Relaxed structures: amorphous Si54Al24Y22 oxynitride with 5% N

A learned potential made each cell by melting and quenching, and DFT then relaxed it at 0 K.

A cell of the glass, with its volume free (Al9N3O61Si20Y8), relaxed in r2SCAN+rVV10:
101
Lattice="11.121 0 0 0 11.121 0 0 0 11.121" pbc="T T T"
Si 7.985 2.627 0.007
O 9.43 7.306 0.502
Si 2.287 10.82 0.52
Al 0.345 2.144 0.715
O 7.113 1.503 0.823
O 8.911 3.613 0.844
Al 10.79 8.597 0.807
O 10.312 0.923 0.933
Y 7.321 7.308 0.948
Y 5.813 10.422 0.894
O 1.968 1.289 1.003
O 4.416 2.836 1.214
O 1.209 9.821 1.19
O 3.69 10.557 1.254
Y 10.019 5.344 1.482
O 0.492 3.528 1.814
O 2.467 5.415 1.836
O 0.524 7.345 1.758
O 9.719 9.62 1.771
Al 3.238 2.029 2.12
O 5.897 8.513 2.094
Si 9.909 0.041 2.208
O 8.016 5.859 2.493
Al 7.271 1.658 2.603
Si 1.713 6.683 2.584
Si 1.628 4.271 2.695
O 5.931 0.461 2.914
O 8.613 0.635 2.931
O 0.119 0.245 3.234
O 2.769 7.722 3.201
O 2.6 3.186 3.341
O 7.104 3.204 3.277
Y 2.117 9.858 3.307
O 3.356 0.883 3.499
N 0.822 5.499 3.594
Al 7.775 4.694 3.793
Si 4.784 0.224 4
Y 5.048 7.88 3.978
O 4.256 9.858 4.25
O 9.492 4.548 4.567
Si 10.766 5.556 4.791
Si 0.124 0.379 4.893
O 10.168 7.077 4.854
O 6.542 8.551 5.229
N 0.932 10.057 5.212
O 9.691 0.505 5.285
O 5.096 1.134 5.316
O 7.052 5.263 5.315
O 0.918 1.668 5.399
Y 2.9 2.251 5.596
O 7.583 2.307 5.786
O 2.61 8.18 5.988
O 5.117 3.51 6.076
O 2.549 4.208 6.137
Si 8.475 0.944 6.178
Si 5.996 2.173 6.217
O 8.927 9.028 6.245
O 7.32 10.939 6.198
O 0.161 5.212 6.307
O 4.634 6.53 6.322
Si 9.801 7.697 6.317
Al 5.711 5.147 6.428
Si 7.33 9.305 6.361
Si 1.308 9.065 6.464
Y 8.733 4.452 6.851
O 0.087 8.108 7.028
Si 1.609 4.988 7.131
Si 3.467 7.35 7.139
O 9.076 6.625 7.286
O 9.099 1.474 7.559
O 3.611 0.569 7.674
O 2.342 6.321 7.704
O 6.032 1.694 7.753
O 6.768 8.934 7.848
O 1.706 9.778 7.88
O 6.657 4.857 7.952
O 3.942 8.434 8.222
O 1.19 4.191 8.446
Al 3.439 10.096 8.586
Si 4.814 1.1 8.676
O 9.717 4.397 8.732
Si 9.191 0.728 9.016
O 10.628 0.071 9.127
O 8.01 10.756 9.123
Si 6.67 9.833 9.207
Al 0.659 9.963 9.307
Si 11.116 4.098 9.537
Y 9.727 6.774 9.502
N 5.209 10.726 9.454
O 4.29 2.253 9.637
Si 6.506 4.998 9.589
O 8.814 1.938 9.968
O 2.263 10.537 10.045
O 4.984 5.062 10.144
O 7.552 6.088 10.14
O 11.064 8.608 10.13
O 0.304 2.727 10.252
O 6.759 3.494 10.364
O 11.051 5.376 10.575
O 6.833 8.998 10.603
Al 4.866 3.39 10.783

A cell of the glass, with its volume free (Al9N3O61Si20Y8), relaxed in r2SCAN+rVV10:
101
Lattice="11.1563 0 0 0 11.1563 0 0 0 11.1563" pbc="T T T"
Si 0.783 1.344 0.122
O 1.534 6.447 0.229
Si 4.617 10.291 0.187
O 7.968 6.294 0.301
O 6.234 9.724 0.535
O 10.682 8.398 0.627
O 10.275 4.713 0.669
O 0.818 10.964 0.667
Y 4.108 2.255 1.162
O 0.157 2.186 1.341
Si 8.901 5.495 1.255
O 2.195 8.506 1.602
O 6.419 2.195 1.687
Si 2.201 6.801 1.686
O 3.968 10.456 1.69
Al 9.873 3.086 1.778
O 8.244 4.102 1.776
O 8.321 9 1.817
O 3.763 6.332 1.912
O 9.062 1.438 2.025
Al 9.787 8.175 2.122
Si 6.935 9.65 2.121
O 4.819 3.95 2.408
O 9.529 6.453 2.427
Si 7.535 1.477 2.646
Al 6.642 3.791 2.651
Si 2.963 9.527 2.654
Y 10.889 0.109 2.772
O 7.05 11.108 2.781
O 1.279 6.313 2.898
O 2.911 1.892 2.951
Si 4.682 5.462 2.968
O 6.359 5.55 3.247
O 6.02 8.884 3.189
O 10.503 9.151 3.344
O 1.987 10.652 3.348
O 10.206 3.545 3.494
O 3.534 8.611 3.789
N 7.561 2.628 3.924
Si 2.359 0.981 4.116
Y 10.841 5.695 4.151
O 4.074 5.698 4.424
O 0.81 1.282 4.602
Si 8.955 3.287 4.615
Si 6.173 9.122 4.838
O 9.761 11.048 4.757
Al 3.792 7.328 4.924
O 9.529 7.358 4.897
Al 9.487 9.277 4.878
O 8.8 4.807 5.136
O 7.74 9.176 5.128
O 3.296 0.805 5.416
O 5.372 10.387 5.448
Y 6.98 5.981 5.524
O 5.493 7.749 5.452
Al 10.608 1.029 5.733
O 9.735 2.553 5.904
O 2.452 7.298 6.006
Si 4.133 10.926 6.371
Si 9.855 7.204 6.495
O 10.907 5.954 6.558
O 10.367 8.797 6.629
O 3.087 9.718 6.668
O 6.496 4.458 6.881
O 10.708 0.203 7.331
O 8.479 6.872 7.261
Si 2.707 8.242 7.264
O 4.619 0.449 7.736
O 0.869 2.361 7.702
Y 10.37 4.1 7.66
Al 0.206 9.662 7.87
O 3.916 7.66 8.127
O 1.426 8.413 8.235
Si 6.863 3.805 8.302
O 3.727 4.709 8.41
Si 0.459 1 8.486
O 8.449 4.18 8.613
O 6.395 2.344 8.707
O 1.449 10.923 8.782
Al 5.707 0.802 9.046
Y 2.38 3.315 9.154
Y 7.77 6.444 9.348
O 0.574 4.513 9.368
O 6.172 4.85 9.447
N 6.206 8.079 9.366
O 6.968 10.79 9.368
O 10.661 9.423 9.457
Si 4.569 7.887 9.585
Si 4.552 4.995 9.76
O 10.176 6.776 9.835
O 10.977 1.474 9.919
Si 6.978 9.358 10.028
O 8.423 8.705 10.292
O 4.335 6.47 10.375
Si 9.959 8.316 10.35
N 3.834 9.187 10.406
Al 0.173 5.61 10.641
Y 1.573 9.287 10.564
O 4.841 0.621 10.699
O 4.032 3.829 10.76
O 2.244 1.9 10.899

A cell of the glass, with its volume free (Al9N3O61Si20Y8), relaxed in r2SCAN+rVV10:
101
Lattice="10.9964 0 0 0 10.9964 0 0 0 10.9964" pbc="T T T"
Si 6.001 8.825 0.085
O 1.551 2.833 0.656
O 7.336 2.306 0.757
O 6.947 5.766 0.828
N 4.902 7.816 0.834
O 9.485 0.684 0.933
O 9.562 6.574 0.9
Al 3.273 3.153 1.124
O 6.245 10.146 1.102
Si 10.855 5.575 1.163
Si 3.365 8.395 1.219
Si 2.518 0.3 1.319
O 3.711 1.382 1.315
O 0.12 9.466 1.273
O 4.959 3.588 1.681
O 3.237 9.925 1.82
O 10.65 4.203 1.946
Al 10.633 0.083 2.037
Y 5.797 1.569 2.111
O 1.286 0.792 2.246
O 0.568 6.641 2.246
Al 0.704 2.807 2.294
O 7.72 8.39 2.368
O 2.967 7.452 2.512
Y 5.894 6.62 2.588
Si 6.706 9.623 2.605
O 2.399 3.563 2.84
Y 9.828 8.115 2.859
O 6.98 0.055 3.291
O 10.526 1.899 3.396
Si 1.651 7.061 3.391
O 5.556 8.82 3.461
O 9.839 10.424 3.482
O 4.537 4.841 3.953
O 7.195 4.815 4.061
O 5.911 2.448 4.187
Si 2.918 4.399 4.157
O 9.168 6.612 4.235
O 0.825 8.226 4.188
O 2.086 5.795 4.274
Si 10.226 0.731 4.515
Si 5.85 4.015 4.562
O 6.589 7 4.939
Si 7.922 6.035 5.018
O 0.519 0.136 5.25
Al 6.037 8.68 5.172
Y 6.881 0.74 5.392
O 2.818 9.446 5.36
O 2.735 3.532 5.484
Al 1.121 9.524 5.456
O 9.061 1.154 5.58
O 7.631 9.423 5.6
O 5.172 10.377 5.6
O 5.803 4.261 6.154
Si 3.948 9.709 6.411
O 4.805 8.18 6.48
N 8.232 5.675 6.693
O 3.586 5.768 6.74
O 6.863 2.101 7.102
Al 2.974 4.166 7.078
O 0.75 9.253 7.148
Si 7.913 9.489 7.202
Si 4.441 6.878 7.443
Si 5.998 3.386 7.499
O 9.324 10.084 7.645
O 6.815 10.58 7.668
O 4.348 3.146 7.815
O 9.941 3.758 7.848
Si 9.557 5.299 7.766
O 7.637 8.073 7.843
Y 9.01 1.737 7.941
O 10.707 6.373 7.869
Si 7.397 6.499 7.937
O 3.577 10.107 7.914
O 5.809 6.353 8.124
Si 10.893 10.178 8.148
O 10.967 0.784 8.381
O 1.853 4.437 8.366
O 3.53 7.483 8.634
O 6.649 3.984 8.805
O 2.47 1.769 8.973
Y 1.449 6.457 9.056
Al 6.227 0.125 9.214
O 8.397 5.962 9.175
Si 3.881 2.36 9.262
Al 3.584 9.094 9.348
O 5.157 1.422 9.57
Y 0.731 2.881 9.59
O 0.073 9.365 9.585
O 7.808 0.641 9.801
O 5.27 9.647 9.828
O 9.473 2.541 10.074
O 3.913 3.538 10.407
O 7.373 8.191 10.566
O 0.638 5.426 10.752
N 2.366 8.453 10.76
Y 6.163 4.003 10.9
Al 8.14 6.667 10.902
Si 1.004 9.521 10.893
O 1.784 10.976 10.881
Si 8.567 1.544 10.963

A cell of the glass, with its volume free (Al9N4O61Si20Y9), relaxed in r2SCAN+rVV10:
103
Lattice="11.0358 0 0 0 11.0358 0 0 0 11.0358" pbc="T T T"
O 9.921 6.556 0.132
O 1.509 1.609 0.151
O 8.501 9.177 0.343
Al 9.958 8.279 0.426
O 4.777 8.696 0.487
Al 4.52 3.642 0.592
Si 0.075 1.895 0.764
O 4.257 5.416 0.934
O 0.148 3.477 1.24
O 8.721 4.522 1.3
O 5.85 2.696 1.436
N 2.236 8.486 1.425
Si 3.853 9.186 1.728
O 4.021 10.795 1.707
O 3.334 3.182 1.905
O 10.856 0.867 2.005
O 10.587 8.629 2.007
Si 10.059 4.22 2.159
Y 2.529 5.069 2.26
Si 1.004 8.704 2.583
Y 4.547 1.581 2.834
O 10.878 5.499 2.801
O 4.179 8.576 3.188
O 9.704 3.131 3.26
Si 0.596 0.532 3.379
O 1.339 10.1 3.364
O 1.756 1.642 3.571
O 3.85 5.948 3.715
O 9.092 7.263 3.669
O 7.933 1.251 3.844
O 6.286 7.21 3.832
Si 10.509 6.636 3.936
O 0.816 7.657 3.948
Si 4.716 7.283 4.008
Si 8.636 2.639 4.367
Al 7.696 8.004 4.381
O 7.541 3.828 4.511
O 1.812 4.268 4.452
O 7.496 9.723 4.477
O 5.547 0.671 4.728
Si 2.127 2.724 4.729
Si 7.093 0.205 4.831
O 10.835 0.352 4.752
O 3.749 2.632 4.837
O 10.424 6.031 5.498
O 4.184 7.545 5.575
O 9.439 2.351 5.718
Y 3.655 5.018 5.838
O 5.719 5.221 5.841
Y 0.773 9.501 5.766
O 3.082 10.017 5.809
Si 6.972 4.285 5.981
Al 9.686 0.597 6.129
O 8.101 7.521 6.11
O 1.563 2.167 6.165
N 7.771 0.477 6.428
Si 4.19 8.985 6.365
O 9.811 9.848 6.443
Si 9.045 6.313 6.608
Y 4.359 1.373 6.677
O 6.511 2.861 6.697
O 5.652 9.498 6.657
N 8.237 4.892 6.939
Al 0.36 5.545 7.209
O 1.99 6.123 7.163
Y 7.736 9.407 7.352
Si 7.189 1.633 7.517
O 3.912 3.444 7.455
Si 0.75 2.423 7.57
O 10.672 1.164 7.677
N 10.999 3.88 7.791
O 10.089 6.587 7.819
O 1.157 9.773 7.826
O 3.459 8.492 7.876
Al 9.191 3.961 8.213
O 3.654 0.019 8.264
O 5.981 1.082 8.396
Si 2.591 9.889 8.436
O 8.407 2.245 8.511
Al 2.909 6.862 8.459
O 1.817 1.986 8.712
O 4.352 5.936 8.719
Al 4.304 4.18 8.966
Al 9.671 1.012 9.121
O 8.809 10.566 9.133
O 6.633 9.303 9.436
O 8.756 4.403 9.856
O 2.282 7.171 10.032
Si 2.56 2.252 10.133
O 5.613 3.867 10.109
O 2.659 9.733 10.076
O 2.967 3.843 10.186
Y 4.916 10.771 10.201
Si 7.755 10.091 10.335
O 3.993 1.651 10.521
O 0.245 8.866 10.505
O 9.92 1.7 10.705
Y 5.297 6.743 10.685
Si 1.763 8.515 10.777
O 7.033 0.405 10.928
Y 7.298 2.667 10.928
Si 8.683 5.573 10.999
O 7.286 6.302 10.958

A cell of the glass, with its volume free (Al9N3O61Si20Y8), relaxed in r2SCAN+rVV10:
101
Lattice="10.9508 0 0 0 10.9508 0 0 0 10.9508" pbc="T T T"
O 6.98 0.686 0.026
Y 8.491 7.101 0.139
O 1.964 7.337 0.404
O 3.207 0.281 0.645
Y 0.994 0.808 0.603
O 5.657 7.027 0.632
O 9.278 4.944 0.716
Si 1.958 5.761 0.796
O 5.015 2.099 0.921
O 10.433 2.78 0.944
O 7.636 9.352 0.956
O 3.544 5.375 1.058
Y 8.601 0.505 1.498
Si 4.942 5.894 1.63
Si 4.099 0.998 1.757
Si 9.361 3.686 1.826
O 5.946 4.733 1.986
O 8.014 2.794 2.071
O 1.139 5.559 2.152
O 10.638 0.469 2.358
O 8.278 7.14 2.435
O 5.136 10.846 2.566
Y 6.549 8.626 2.759
O 10.185 8.931 2.764
O 3.147 1.637 2.867
O 4.805 6.956 2.902
Al 6.672 3.554 3.032
O 9.839 4.198 3.239
Si 10.879 10.267 3.436
Al 0.169 5.306 3.512
Si 9.361 7.72 3.492
N 7.545 10.758 3.584
O 5.9 2.136 3.659
Si 6.045 0.564 3.821
O 1.459 10.034 3.785
O 10.416 6.767 4.227
O 6.967 4.379 4.542
Si 4.339 7.084 4.495
O 2.769 7.408 4.565
O 8.342 8.49 4.562
O 10.019 10.55 4.791
Y 2.816 1.108 4.923
O 0.849 1.978 4.917
O 5.349 8.347 4.854
Si 8.471 10.125 4.852
O 0.951 4.769 4.963
Al 2.084 8.944 5.008
O 4.742 5.709 5.218
O 5.518 0.204 5.314
O 3.289 10.064 5.472
Si 1.054 3.329 5.71
Si 6.035 4.862 5.728
O 2.69 3.327 6.032
Al 4.762 9.467 6.168
O 0.882 8.62 6.27
O 7.993 10.442 6.376
O 5.336 3.574 6.544
Y 0.587 6.345 6.534
O 6.841 5.754 6.785
O 0.174 3.518 7.049
O 4.01 1.507 7.092
Si 3.847 3.131 7.141
O 9.552 6.001 7.144
Y 6.263 1.417 7.171
O 3.884 8.283 7.186
O 2.518 5.985 7.429
O 7.918 7.997 7.39
O 7.914 2.997 7.648
Si 8.086 6.385 7.596
Si 7.426 9.476 7.596
O 5.872 9.931 7.55
Al 9.723 2.788 7.791
Si 0.987 9.334 7.78
O 1.872 10.652 7.801
O 9.837 1.104 8.02
Si 3.085 7.288 8.166
O 10.406 9.575 8.332
O 3.627 3.755 8.583
N 1.609 8.051 8.758
O 8.004 10.292 8.94
Si 9.66 10.843 9.016
O 7.873 5.779 9.133
O 5.318 1.354 9.24
Al 7.892 3.994 9.165
Y 3.328 0.132 9.336
O 9.65 3.655 9.333
O 4.184 7.032 9.402
Al 2.326 3.548 9.655
O 6.843 8.158 9.718
O 1.939 1.897 9.858
Si 5.292 7.879 10.187
O 6.798 3.304 10.287
Si 1.001 8.246 10.392
O 4.987 9.489 10.407
Al 6.805 9.917 10.434
N 1.341 4.739 10.525
O 9.854 0.246 10.57
Si 6.008 1.949 10.588
O 10.409 7.736 10.589
Al 10.599 4.141 10.694
O 1.275 9.819 10.663

A cell of the glass, with its volume free (Al9N3O61Si20Y8), relaxed in r2SCAN+rVV10:
101
Lattice="10.9163 0 0 0 10.9163 0 0 0 10.9163" pbc="T T T"
Al 7.447 4.062 0.089
Al 10.448 5.499 0.218
O 3.344 5.997 0.176
O 3.903 2.624 0.367
O 1.013 4.477 0.434
O 6.275 5.391 0.427
Si 9.687 8.468 0.54
Si 6.98 9.525 0.47
O 7.747 0.087 0.7
O 9.016 4.576 0.668
O 8.062 8.335 0.705
Y 5.701 1.446 0.838
O 10.426 7.124 1.003
O 7.242 2.852 1.353
Si 4.369 8.603 1.434
N 5.732 9.632 1.642
O 10.033 9.676 1.682
Al 8.842 0.016 2.023
Si 1.397 4.211 1.953
Si 5.936 5.832 1.975
O 4.982 7.162 2.127
O 0.176 3.176 2.441
O 5.121 4.536 2.524
O 3.113 8.786 2.488
O 1.397 0.654 2.591
O 2.707 3.554 2.745
O 1.06 5.615 2.677
O 4.894 0.887 2.789
Y 8.595 3.612 2.845
O 7.23 6 2.949
Y 0.949 9.327 2.909
Si 0.321 1.707 3.14
N 9.582 1.304 3.165
Al 5.915 10.454 3.392
O 7.745 10.561 3.473
Si 3.963 4.257 3.601
O 9.583 5.605 3.96
Si 0.273 5.914 4.046
Y 3.247 1.077 4.117
O 7.18 2.998 4.305
O 3.5 5.57 4.335
O 0.637 7.473 4.307
Y 3.817 7.637 4.348
Si 9.021 0.229 4.45
Al 8.049 6.331 4.502
O 10.185 10.022 4.467
O 1.021 2.098 4.608
O 5.091 9.484 4.639
O 4.485 3.069 4.654
O 1.985 10.038 4.695
O 0.808 4.787 5.087
O 5.755 0.914 5.249
Si 6.015 2.527 5.273
O 8.458 7.858 5.379
Si 0.748 3.313 5.679
O 7.187 5.476 5.73
O 8.6 0.823 5.834
Y 10.739 8.566 6.092
O 5.129 6.984 6.249
Si 2.432 9.958 6.248
Al 5.273 10.406 6.249
O 3.549 0.21 6.292
O 2.88 8.366 6.322
O 10.243 3.017 6.373
O 6.924 9.813 6.633
O 1.941 3.122 6.739
Si 7.852 8.486 6.787
O 6.156 2.942 6.85
Si 6.355 6.082 6.96
O 0.359 6.921 7.23
O 1.17 10.079 7.243
Al 8.258 0.091 7.398
Al 4.158 7.825 7.419
O 9.107 9.348 7.439
O 7.246 7.301 7.668
O 4.652 9.463 7.83
Si 9.891 2.561 7.899
O 5.837 5.147 8.123
O 9.743 0.955 8.179
Si 6.967 2.633 8.239
O 7.065 1.024 8.286
O 8.496 3.276 8.27
Si 1.743 3.534 8.3
O 1.858 5.117 8.498
Si 0.745 6.369 8.663
O 0.299 2.951 8.78
O 3.951 6.87 8.811
O 3.054 2.871 8.994
Y 0.374 10.632 9.191
O 10.39 5.821 9.445
O 1.575 7.492 9.571
Al 4.771 9.815 9.558
O 6.441 3.173 9.733
Y 4.53 4.729 9.791
O 4.422 0.599 9.893
O 6.438 9.531 9.897
O 10.158 9.157 10.102
Si 3.203 1.675 10.17
Si 3.094 7.275 10.162
O 1.823 0.874 10.25
N 3.805 8.706 10.747
